Relaxed structures: CuPd(110) on SrF2(111) (fluorite structure)

The metal film is strained to fit the substrate, and the learned potential PET-MAD placed it. DFT then relaxed the substrate's upper half and the film's two nearest planes, with the rest of the film rigid.

The substrate's slab alone (42 F and 21 Sr atoms), relaxed in r2SCAN+rVV10:
63
Lattice="6.1129 3.5293 0 -10.1882 10.5879 0 0 0 28.0651" pbc="T T F"
F 0.007 2.352 5.5
F -2.031 5.881 5.5
F 2.044 5.881 5.5
F -8.144 9.411 5.5
F -4.069 9.411 5.5
F 0.007 9.411 5.5
F -6.106 12.94 5.5
Sr -4.071 4.706 6.324
Sr 0.004 4.706 6.324
Sr 4.08 4.706 6.324
Sr -6.109 8.235 6.324
Sr -2.033 8.235 6.324
Sr -8.146 11.764 6.324
Sr -4.071 11.764 6.324
F -2.032 3.53 7.172
F 2.043 3.53 7.172
F -4.07 7.059 7.172
F 0.005 7.059 7.172
F -10.183 10.589 7.172
F -6.107 10.589 7.172
F -2.032 10.589 7.172
F 2.039 1.176 8.812
F -4.074 4.705 8.812
F 0.002 4.705 8.812
F 4.077 4.705 8.812
F -6.111 8.234 8.812
F -2.036 8.234 8.812
F -4.074 11.764 8.812
Sr 0 0 9.663
Sr -2.038 3.529 9.663
Sr 2.038 3.529 9.663
Sr -4.075 7.059 9.663
Sr 0 7.059 9.663
Sr -6.113 10.588 9.663
Sr -2.038 10.588 9.663
F 0.001 2.353 10.514
F 4.077 2.353 10.514
F -2.036 5.882 10.514
F 2.039 5.882 10.514
F -8.149 9.412 10.514
F -4.074 9.412 10.514
F 0.001 9.411 10.514
F -2.036 3.525 12.153
F 2.039 3.525 12.153
F -4.074 7.055 12.153
F 0.002 7.055 12.153
F -6.111 10.584 12.153
F -2.036 10.584 12.153
F -4.074 14.113 12.153
Sr -0.001 2.35 13.002
Sr -2.038 5.88 13.002
Sr 2.037 5.88 13.002
Sr -8.151 9.409 13.002
Sr -4.076 9.409 13.002
Sr -0.001 9.409 13.002
Sr -6.113 12.938 13.002
F -4.075 4.703 13.824
F 0 4.703 13.824
F 4.075 4.703 13.824
F -6.113 8.232 13.824
F -2.038 8.232 13.824
F -8.15 11.762 13.824
F -4.075 11.762 13.824

The strained film alone (32 Cu and 32 Pd atoms), relaxed in r2SCAN+rVV10:
64
Lattice="6.1129 3.5293 0 -10.1882 10.5879 0 0 0 28.0651" pbc="T T F"
Cu -0.767 0.914 15.945
Cu 2.545 4.884 15.945
Cu -0.257 5.326 15.945
Cu -3.059 5.767 15.945
Cu -5.861 6.208 15.945
Cu -2.55 10.178 15.945
Cu -5.351 10.619 15.945
Cu -8.153 11.061 15.945
Pd 3.69 2.459 15.973
Pd 0.888 2.9 15.973
Pd -1.913 3.341 15.973
Pd 1.398 7.312 15.973
Pd -1.404 7.753 15.973
Pd -4.206 8.194 15.973
Pd -7.007 8.635 15.973
Pd -3.696 12.605 15.973
Pd 0.635 0.693 18.084
Cu 2.29 2.678 18.079
Cu -0.511 3.119 18.079
Cu -3.313 3.56 18.079
Pd 3.946 4.664 18.084
Pd 1.144 5.105 18.084
Pd -1.658 5.546 18.084
Pd -4.459 5.987 18.084
Cu -0.002 7.531 18.079
Cu -2.804 7.972 18.079
Cu -5.605 8.413 18.079
Cu -8.407 8.854 18.079
Pd -1.148 9.957 18.084
Pd -3.95 10.399 18.084
Pd -6.752 10.84 18.084
Cu -5.096 12.825 18.079
Cu -0.765 0.913 20.218
Pd 3.692 2.458 20.218
Pd 0.89 2.899 20.218
Pd -1.911 3.34 20.218
Cu 2.546 4.884 20.218
Cu -0.256 5.325 20.218
Cu -3.058 5.766 20.218
Cu -5.859 6.207 20.218
Pd 1.4 7.31 20.218
Pd -1.402 7.751 20.218
Pd -4.204 8.193 20.218
Pd -7.006 8.634 20.218
Cu -2.548 10.178 20.218
Cu -5.35 10.619 20.218
Cu -8.152 11.06 20.218
Pd -3.694 12.604 20.218
Pd 0.636 0.693 22.316
Cu 2.291 2.678 22.316
Cu -0.51 3.119 22.316
Cu -3.312 3.56 22.316
Pd 3.947 4.663 22.316
Pd 1.145 5.104 22.316
Pd -1.657 5.546 22.316
Pd -4.458 5.987 22.316
Cu -0.001 7.531 22.316
Cu -2.803 7.972 22.316
Cu -5.605 8.413 22.316
Cu -8.406 8.854 22.316
Pd -1.147 9.957 22.316
Pd -3.949 10.399 22.316
Pd -6.751 10.84 22.316
Cu -5.095 12.825 22.316
